Relaxed structures: Ama2 Sr2GeSe4(010) on I-42d CuGaS2(110)

1 cell of Sr2GeSe4(010) on 2 of CuGaS2(110), with [001] along [1-10]; the film is strained by +1.6% and +0.9% in the plane and −0.7% along its normal. The learned potential PET-MAD placed the film on the substrate, for up to three pairs of terminations. DFT then relaxed up to 6 Å on each side of the interface, with the rest of the substrate held and the rest of the film rigid, and the same atoms of each slab alone.

The interface (24 Cu, 24 Ga, 8 Ge, 48 S, 32 Se and 16 Sr atoms), relaxed in r2SCAN+rVV10:
152
Lattice="4.3727 6.0972 0 -8.5019 6.0972 0 0 0 56" pbc="T T F"
S -3.189 2.337 6.578
S -5.254 8.434 6.578
S -7.486 5.406 6.902
S -1.048 5.406 6.902
Cu -1.369 3.237 7.431
Ga -5.573 6.471 7.422
Ga 0.864 6.471 7.422
Cu -3.434 9.334 7.431
Cu -6.149 8.968 8.599
Cu 0.289 8.968 8.599
S 0.088 2.283 8.81
S -4.242 5.25 8.777
S 2.195 5.25 8.777
Ga -2.126 6.092 8.775
Ga 4.312 6.092 8.775
S -1.976 8.38 8.81
S -3.174 2.287 10.643
Cu -5.294 6.093 10.639
Cu 1.143 6.093 10.639
S -5.239 8.384 10.643
Ga -1.013 3.061 10.654
S -7.455 5.346 10.661
S -1.018 5.346 10.661
Ga -3.078 9.158 10.654
Cu 0 0 12.53
S 0.029 2.285 12.531
Ga -4.251 3.049 12.53
Ga 2.186 3.049 12.53
S -4.22 5.337 12.528
S 2.218 5.337 12.528
Cu -2.065 6.097 12.53
S -2.035 8.382 12.531
S -3.187 2.288 14.407
Cu -1.032 3.049 14.405
S -1.003 5.334 14.404
Ga -5.283 6.097 14.405
Ga 1.154 6.097 14.405
S -5.252 8.385 14.407
Cu -3.097 9.146 14.405
S -3.067 11.431 14.404
Ga 0 0 16.281
S 0.031 2.288 16.279
Cu -4.251 3.049 16.281
Cu 2.186 3.049 16.281
S -4.221 5.334 16.283
S 2.216 5.334 16.283
Ga -2.065 6.097 16.281
S -2.033 8.385 16.279
Ga -1.032 3.049 18.157
S -7.438 5.337 18.159
S -1.001 5.337 18.159
Cu -5.283 6.097 18.157
Cu 1.154 6.097 18.157
S -5.254 8.382 18.155
S 1.183 8.382 18.155
Ga -3.097 9.146 18.157
Cu 0 0 20.033
S 0.029 2.285 20.034
Ga -4.251 3.049 20.033
Ga 2.186 3.049 20.033
S -4.22 5.337 20.031
S 2.218 5.337 20.031
Cu -2.065 6.097 20.033
S -2.035 8.382 20.034
S -3.187 2.288 21.91
Cu -1.032 3.049 21.909
S -1.003 5.334 21.907
Ga -5.283 6.097 21.909
Ga 1.154 6.097 21.909
S -5.252 8.385 21.91
Cu -3.097 9.146 21.909
S -3.067 11.431 21.907
S 0.027 2.285 23.735
Ga -2.063 6.132 23.75
S -4.208 5.34 23.809
S 2.235 5.33 23.802
Ga -8.481 6.096 23.779
S -2.048 8.405 23.775
Cu -6.313 9.135 23.82
Cu 0.116 9.144 23.815
Ga -1.164 3.078 25.519
S -7.313 5.309 25.61
S -0.916 5.344 25.576
S -5.292 8.362 25.727
S 1.094 8.359 25.748
Ga -3.146 9.121 25.661
Cu -5.09 6.066 25.837
Cu 1.326 6.062 25.791
Cu -2.505 6.183 26.858
Cu 3.953 6.153 26.861
S -0.023 2.291 27.292
Ga 2.134 3.084 27.614
S -2.152 8.342 27.552
Ga 0.004 9.179 27.661
S -4.259 5.301 27.843
S 2.153 5.315 27.787
Se -6.16 7.78 29.641
Sr -1.015 1.265 29.727
Se 0.398 8.019 29.836
Sr -2.313 6.256 30.022
Se -2.979 8.835 31.494
Ge -5.316 9.041 31.469
Se -1.095 3.649 31.614
Se 2.632 5.215 31.638
Ge -3.395 3.174 31.894
Se -4.349 5.287 32.087
Sr -7.297 5.47 32.68
Se 0.15 7.76 33.514
Se -6.227 8.134 33.453
Sr 0.989 4.737 34.23
Sr -3.23 7.473 34.325
Se -1.908 4.887 35.144
Se -4.307 10.498 35.111
Sr -3.493 2.642 36.364
Se 0.033 1.944 36.67
Ge -7.692 5.803 36.749
Se -5.331 5.761 36.663
Ge -1.255 5.803 37.238
Se 1.106 5.758 37.324
Se -2.028 8.043 37.318
Sr -5.56 8.741 37.62
Se -3.97 10.982 38.844
Se -2.242 4.399 38.874
Sr -1.158 1.437 39.616
Sr -5.406 4.486 39.614
Se -6.494 7.449 40.353
Se 0.278 7.935 40.386
Sr -1.307 5.69 41.606
Se 2.219 4.993 41.912
Se -3.145 8.81 41.905
Ge -5.506 8.851 41.991
Ge -3.441 2.755 42.48
Se -1.08 2.71 42.566
Se -4.215 4.994 42.559
Sr -7.746 5.693 42.862
Se -0.056 7.447 44.116
Se -6.157 7.934 44.086
Sr 0.857 4.396 44.794
Sr -3.205 7.602 44.867
Se -2.087 4.875 45.595
Se -4.3 10.589 45.624
Sr -3.064 2.273 46.822
Se 0.013 2.049 47.03
Se -5.363 6.089 47.18
Ge -7.734 5.963 47.261
Ge -1.382 5.58 47.749
Se 0.978 5.521 47.834
Se -1.915 7.92 47.794
Sr -5.675 9.11 47.967
Se -2.415 4.199 49.329
Sr -5.442 4.194 49.43
Se -3.93 11.207 49.409

The strained slab of Ama2 Sr2GeSe4(010) alone (8 Ge, 32 Se and 16 Sr atoms), relaxed in r2SCAN+rVV10:
56
Lattice="4.3727 6.0972 0 -8.5019 6.0972 0 0 0 33.6" pbc="T T F"
Sr -1.226 1.142 6.966
Se 0.296 8.166 7
Se -6.698 7.255 7.065
Sr -1.423 6.037 8.425
Se 2.312 4.861 8.621
Se -3.286 8.558 8.569
Ge -5.651 8.614 8.668
Ge -3.491 2.91 9.148
Se -1.117 3.018 9.237
Se -4.244 5.1 9.369
Sr -7.342 5.326 9.556
Se -0.062 7.527 10.783
Se -6.342 7.899 10.822
Sr 1.037 4.542 11.548
Sr -3.39 7.436 11.613
Se -1.915 4.872 12.329
Se -4.314 10.483 12.296
Sr -3.5 2.627 13.549
Se -5.338 5.746 13.848
Se 0.026 1.929 13.856
Ge -7.699 5.788 13.935
Ge -1.261 5.788 14.424
Se 1.099 5.744 14.51
Se -2.035 8.028 14.503
Sr -5.566 8.726 14.806
Se -3.977 10.968 16.029
Se -2.249 4.384 16.06
Sr -1.164 1.423 16.802
Sr -5.412 4.471 16.799
Se -6.5 7.435 17.538
Se 0.272 7.92 17.571
Sr -1.314 5.675 18.791
Se 2.213 4.978 19.098
Se -3.151 8.795 19.09
Ge -5.513 8.836 19.177
Ge -3.448 2.74 19.665
Se -4.221 4.979 19.745
Se -1.087 2.695 19.752
Sr -7.752 5.678 20.048
Se -0.063 7.432 21.301
Se -6.163 7.919 21.271
Sr 0.85 4.382 21.98
Sr -3.211 7.587 22.052
Se -2.093 4.861 22.781
Se -4.307 10.574 22.809
Sr -3.07 2.258 24.007
Se 0.007 2.034 24.216
Ge -7.74 5.949 24.446
Se -5.369 6.074 24.366
Ge -1.389 5.565 24.935
Se 0.972 5.506 25.02
Se -1.921 7.905 24.979
Sr -5.682 9.096 25.153
Se -2.421 4.184 26.515
Sr -5.448 4.18 26.616
Se -3.937 11.193 26.595
